Relaxed structures: amorphous Fe54Co28B12Si6

A learned potential made each cell by melting and quenching, and DFT then relaxed it at 0 K.

A cell of the glass, with its volume free (12 B, 28 Co, 54 Fe and 6 Si atoms), relaxed in r2SCAN:
100
Lattice="10.2891 0 0 0 10.2891 0 0 0 10.2891" pbc="T T T"
Fe 4.297 4.99 0
Fe 5.773 7.103 0.103
Co 10.15 2.106 0.337
B 1.041 5.472 0.389
B 3.807 2.745 0.546
Fe 9.456 9.903 0.481
Fe 1.577 8.572 0.553
B 1.097 0.394 0.693
Fe 5.865 3.287 0.77
Fe 8.468 7.415 0.838
Fe 9.585 4.746 1.013
Fe 7.045 5.336 1.033
Fe 7.344 1.302 1.174
Co 2.666 6.194 1.193
Fe 3.991 7.964 1.716
Co 5.665 9.668 1.739
Fe 2.986 10.136 1.815
Fe 1.879 2.037 1.911
B 9.993 8.442 1.995
Co 4.561 1.649 2.133
Co 3.559 3.905 2.148
Co 0.438 6.624 2.077
B 0.004 3.134 2.191
Fe 4.889 5.749 2.306
Fe 7.928 3.557 2.408
Fe 6.576 7.477 2.432
Fe 8.165 9.476 2.389
Fe 1.414 4.545 2.571
Fe 0.517 10.213 2.69
Fe 9.184 1.562 2.776
Co 8.643 6.012 2.995
Fe 1.788 8.269 3.132
B 6.726 5.373 3.179
Co 6.81 1.264 3.46
Fe 5.544 3.561 3.49
B 3.2 2.334 3.582
Co 2.871 6.192 3.592
Si 4.611 10.22 3.629
Co 1.096 2.383 4.098
Fe 9.809 4.112 4.066
Fe 4.488 7.907 4.104
Co 9.647 8.051 4.145
Fe 6.629 9.176 4.213
Co 2.518 0.313 4.392
Co 5.218 5.671 4.656
Co 0.759 6.095 4.705
Fe 7.189 6.95 4.725
B 0.778 9.633 4.682
Fe 8.937 10.278 4.683
Fe 3.003 4.07 4.756
Co 4.714 1.816 4.854
Fe 7.466 4.441 4.872
B 9.01 5.971 5.023
Co 8.62 2.336 5.203
B 6.49 2.686 5.297
Fe 2.207 8.113 5.53
Si 6.765 0.628 5.72
Co 0.47 1.168 6.038
Fe 4.411 9.847 6.033
Si 3.441 6.141 6.09
Si 0.931 3.54 6.19
Fe 2.997 2.046 6.32
Fe 5.037 3.976 6.34
Co 5.367 7.665 6.309
Fe 7.62 8.718 6.371
Fe 10.243 9.022 6.467
Fe 9.241 4.622 6.634
Si 2.075 10.091 6.814
Fe 6.878 5.772 6.859
Fe 9.185 6.941 6.886
Co 1.195 6.382 7.012
Fe 8.645 0.487 7.123
Fe 7.378 3.211 7.257
Fe 5.55 1.698 7.356
Co 2.751 4.337 7.482
Fe 3.511 8.153 7.8
Fe 9.627 2.501 7.862
Co 6.111 9.771 7.981
Co 3.697 0.45 8.175
Co 4.629 6.055 8.196
Fe 1.688 2.356 8.335
Co 6.803 7.549 8.403
Fe 1.175 8.407 8.354
Fe 0.311 4.538 8.73
Fe 8.898 8.729 8.686
Co 0.388 0.334 8.751
Fe 4.26 3.014 8.782
Co 6.327 4.631 8.919
B 6.406 2.574 9.101
Fe 8.34 5.812 9.084
Fe 2.244 6.123 9.07
Fe 7.886 1.065 9.182
Fe 8.247 3.398 9.831
Co 0.021 6.945 9.794
B 3.698 7.206 9.906
Fe 4.403 9.153 9.884
Fe 5.307 1.052 10.077
Fe 2.723 1.151 10.094
Si 7.032 9.31 10.234
Co 2.075 3.771 10.287

A cell of the glass, with its volume free (12 B, 28 Co, 54 Fe and 6 Si atoms), relaxed in r2SCAN:
100
Lattice="10.2894 0 0 0 10.2894 0 0 0 10.2894" pbc="T T T"
B 0.035 1.543 0.247
B 6.972 5.998 0.338
Co 3.073 8.374 0.517
Fe 4.329 0.613 0.628
Fe 9.415 9.944 0.635
Fe 4.973 6.861 0.756
Fe 3.234 5.169 0.892
Co 0.384 3.514 1.003
Fe 8.304 4.378 0.971
Fe 7.072 8.089 1.064
Fe 2.588 2.239 1.235
Fe 6.807 0.141 1.341
Co 6.33 2.387 1.332
Fe 5.776 4.659 1.277
Fe 0.923 6.172 1.266
Fe 9.175 7.55 1.955
Co 0.777 1.076 2.075
Fe 8.845 2.349 2.164
Fe 0.873 8.794 2.214
Si 2.82 10.066 2.233
Fe 7.126 6.176 2.538
Fe 4.95 8.376 2.723
Fe 4.498 3.278 2.779
Fe 9.067 0.103 2.887
Fe 9.419 5.027 2.937
Co 2.747 7.339 2.86
Fe 4.95 0.654 2.994
Fe 2.044 4.722 2.957
Fe 4.544 5.774 3.136
Fe 7.061 3.809 3.328
Fe 7.256 8.968 3.443
Fe 0.553 2.949 3.528
Co 7.007 1.453 3.59
Fe 2.803 1.913 3.639
Fe 0.466 6.771 3.691
B 8.531 7.123 3.961
Fe 1.098 0.249 4.295
Co 9.656 8.839 4.325
B 8.964 3.638 4.409
Si 6.332 6.995 4.518
Co 3.398 9.724 4.486
B 2.226 6.156 4.605
Fe 9.202 1.542 4.898
Fe 5.006 2.177 5.034
Co 3.22 4.384 4.971
Fe 5.711 4.702 5.087
Fe 0.596 4.857 5.169
Fe 4.023 7.023 5.197
Fe 1.69 8.238 5.228
Co 5.502 9.018 5.189
Fe 8.204 5.496 5.285
B 2.92 1.137 5.496
Co 7.285 0.269 5.585
Fe 1.159 2.225 5.688
Co 7.208 2.923 5.656
Co 7.908 8.224 5.931
Co 10.031 7.2 6.001
Co 9.279 3.506 6.436
Co 9.943 10.009 6.354
Fe 3.252 2.849 6.732
Si 3.535 8.762 6.673
Fe 4.453 0.655 6.814
B 6.271 1.477 6.835
Co 2.139 6.172 6.844
Co 6.125 6.766 6.78
Si 4.4 5.24 6.888
Fe 1.869 0.476 7.256
B 10.197 1.877 7.256
Co 1.189 3.946 7.274
B 8.091 6.672 7.31
B 8.16 9.803 7.352
Co 7.371 4.71 7.47
Co 9.797 5.55 7.505
Fe 6.063 9.186 7.545
Co 8.102 1.555 7.649
Co 5.425 3.135 7.669
Fe 1.38 8.395 7.837
Fe 9.209 8.204 8.13
Fe 4.29 7.284 8.324
Co 3.165 4.536 8.612
Fe 9.993 0.354 8.721
Co 3.658 9.744 8.738
Co 3.425 1.779 8.863
Fe 9.351 3.377 8.87
Fe 1.249 2.349 9.015
Fe 5.88 1.134 9.081
Fe 5.43 5.359 9.123
Co 6.928 7.28 9.051
Fe 7.614 9.712 9.323
Co 0.866 5.028 9.437
Si 2.317 6.715 9.382
Fe 6.923 3.573 9.503
Fe 8.928 6.053 9.622
Si 5.381 8.979 9.979
Fe 0.47 8.048 10.072
B 8.678 8.109 10.119
Fe 1.72 0.055 10.187
Fe 8.191 1.711 10.218
Fe 4.503 3.196 10.234
B 2.264 3.678 10.16

A cell of the glass, with its volume free (12 B, 28 Co, 54 Fe and 6 Si atoms), relaxed in r2SCAN:
100
Lattice="10.2746 0 0 0 10.2746 0 0 0 10.2746" pbc="T T T"
B 4.519 9.982 0.139
Fe 9.053 6.505 0.246
Fe 4.895 2.056 0.427
Fe 9.211 3.875 0.353
Fe 0.143 10.263 0.433
Fe 1.802 4.444 0.507
Co 5.398 6.342 0.482
Co 0.881 2.157 0.653
Fe 7.207 2.513 0.741
Fe 2.735 0.557 0.835
Co 5.923 8.613 1.062
Si 7.331 5.083 1.194
B 0.165 5.248 1.205
Fe 3.633 8.269 1.261
Co 1.343 6.818 1.397
Fe 7.818 10.236 1.539
Co 3.481 5.724 1.707
Co 5.034 0.256 2.035
Co 9.21 1.751 1.988
Co 2.932 3.105 2.048
Fe 5.484 4.006 2.031
Fe 7.466 7.305 1.96
Fe 1.493 9.055 2.008
Fe 9.517 8.295 2.077
Fe 0.205 3.544 2.548
B 10.009 10.23 2.475
Co 9.24 5.825 2.615
B 3.398 1.242 2.71
B 4.816 2.219 2.91
Fe 1.257 1.277 3.018
Co 8.028 3.666 2.971
Fe 5.298 6.783 2.997
Co 6.925 1.587 3.082
Fe 1.521 5.311 3.14
B 4.734 8.812 3.051
Co 6.772 9.072 3.399
Co 3.074 7.238 3.504
Fe 3.011 9.81 3.72
Fe 3.812 4.583 3.78
Co 0.598 7.396 3.906
B 0.562 9.509 3.905
Fe 6.982 5.422 4.109
Fe 8.803 0.122 4.153
Fe 8.563 7.45 4.439
Fe 5.352 0.524 4.51
Fe 5.773 3.259 4.497
Co 3.349 2.051 4.582
Fe 9.354 2.428 4.617
Co 9.618 4.893 4.652
Fe 1.428 3.351 4.804
B 6.527 7.366 4.818
Co 4.887 8.543 5.071
B 7.851 3.781 5.256
Fe 1.317 0.581 5.412
Co 1.947 5.677 5.478
Fe 4.777 6.198 5.494
Fe 2.237 8.21 5.456
Co 7.414 9.164 5.718
Fe 7.334 1.641 5.825
Fe 10.086 9.022 5.939
Si 10.174 6.595 6.107
Fe 3.767 4.182 6.159
Fe 3.444 0.041 6.292
Fe 4.914 1.937 6.447
Fe 7.814 5.711 6.41
Co 6.261 3.952 6.691
Fe 10.029 1.596 6.843
Co 0.138 4.232 6.811
Si 2.428 2.363 6.933
B 3.149 6.251 6.996
Fe 6.227 7.513 6.993
Fe 5.743 10.03 7.136
B 1.797 9.318 7.222
Co 3.777 8.138 7.323
Co 8.15 0.159 7.635
Fe 8.37 3.109 7.588
Co 1.447 7.335 7.606
Fe 8.849 7.702 7.766
Fe 2.364 4.679 8.126
Fe 4.916 5.776 8.095
Fe 0.016 9.656 8.246
Fe 4.516 3.244 8.302
Si 6.476 1.903 8.389
B 7.056 8.83 8.364
Co 1.575 0.968 8.542
Si 8.814 5.195 8.5
Fe 4.12 0.803 8.641
Fe 0.477 3.146 8.822
Fe 7.077 6.821 9.225
Fe 5.075 8.363 9.164
Fe 6.574 4.236 9.306
Co 0.587 5.679 9.307
Co 2.579 9.148 9.278
Fe 8.898 1.416 9.528
Fe 2.986 6.695 9.579
Co 6.465 0.109 9.749
Si 2.76 2.573 9.677
Fe 0.573 8.01 9.885
Fe 8.442 8.891 9.951
Fe 4.147 4.444 10.206

A cell of the glass, with its volume free (12 B, 28 Co, 54 Fe and 6 Si atoms), relaxed in r2SCAN:
100
Lattice="10.2886 0 0 0 10.2886 0 0 0 10.2886" pbc="T T T"
Fe 7.039 1.864 0.107
Fe 3.858 4.867 0.063
B 3.393 2.871 0.206
B 8.06 10.132 0.167
Si 10.172 4.744 0.29
Si 1.977 7.708 0.439
Fe 0.32 9.898 0.622
Fe 2.367 1.289 0.95
Fe 8.208 3.809 1.2
Co 1.738 5.475 1.345
Co 8.938 1.177 1.442
Fe 0.454 2.8 1.398
Fe 9.961 7.132 1.362
Fe 4.314 9.716 1.402
Co 4.773 2.015 1.5
Fe 5.72 4.454 1.585
Si 7.577 6.169 1.621
Fe 3.857 6.668 1.608
Co 5.896 7.853 1.646
Fe 6.54 0.139 1.682
Fe 8.174 8.739 1.659
Co 3.022 3.628 2.113
Fe 2.064 9.488 2.172
Co 6.971 2.406 2.529
Fe 9.762 5.02 2.7
Fe 1.64 7.338 2.923
Co 0.573 1.012 3.031
Co 9.969 9.14 3.129
Fe 3.008 1.3 3.437
Co 9.126 2.824 3.432
Fe 5.702 6.352 3.442
Fe 3.893 8.372 3.395
B 10.084 6.843 3.491
Fe 8.098 0.511 3.591
Si 1.142 3.263 3.616
Co 4.991 3.325 3.553
Fe 8.166 7.288 3.555
Fe 5.421 0.902 3.687
Fe 7.424 4.701 3.662
Co 3.5 5.697 3.733
Fe 6.266 8.882 3.919
Fe 1.216 5.51 4.404
Co 3.063 3.509 4.789
Fe 1.368 9.786 4.776
Fe 7.047 2.628 4.957
Fe 2.434 7.632 5.213
Fe 10.223 7.773 5.184
Fe 9.683 1.38 5.32
Si 8.334 9.052 5.344
Fe 5.266 4.793 5.414
Fe 9.232 5.425 5.417
Fe 4.101 9.754 5.375
Fe 7.132 6.843 5.598
Fe 4.741 7.282 5.568
Co 6.712 0.418 5.736
Si 1.997 1.697 5.693
Fe 4.619 1.892 5.795
B 7.328 4.585 5.806
Co 0.714 3.771 5.973
B 6.126 8.82 6.109
Fe 2.963 5.486 6.21
B 1.199 8.467 6.629
Co 8.556 3.193 6.795
Co 9.986 9.839 6.813
Co 0.956 6.392 6.939
Co 6.056 3.444 7.133
Co 2.271 10.176 7.104
B 8.77 1.195 7.279
Fe 3.322 3.423 7.345
Fe 9.091 7.395 7.415
Fe 3.173 7.89 7.497
Co 7.414 5.567 7.575
Fe 4.926 9.966 7.632
Fe 0.604 2.064 7.65
B 1.542 4.415 7.666
Fe 7.601 9.425 7.714
Fe 5.847 7.596 7.763
B 4.85 1.799 7.878
Fe 4.776 5.496 7.913
Fe 9.801 4.788 8.034
Co 6.922 1.495 8.091
Fe 0.895 8.602 8.646
Fe 2.921 1.557 8.748
Fe 2.492 5.898 8.79
B 7.476 7.413 8.847
B 1.167 0.317 8.868
Fe 9.351 0.497 9.08
Co 7.256 3.945 9.215
Fe 9.309 2.804 9.413
Fe 5.102 3.177 9.366
Co 0.394 6.591 9.447
Co 1.668 3.571 9.586
Co 2.832 9.591 9.643
Fe 4.292 7.714 9.677
Co 8.962 8.432 9.669
Co 4.924 0.713 9.801
Co 8.455 5.982 9.783
Fe 6.402 9.045 9.825
B 0.727 1.662 9.856
Fe 6.072 6.058 9.965
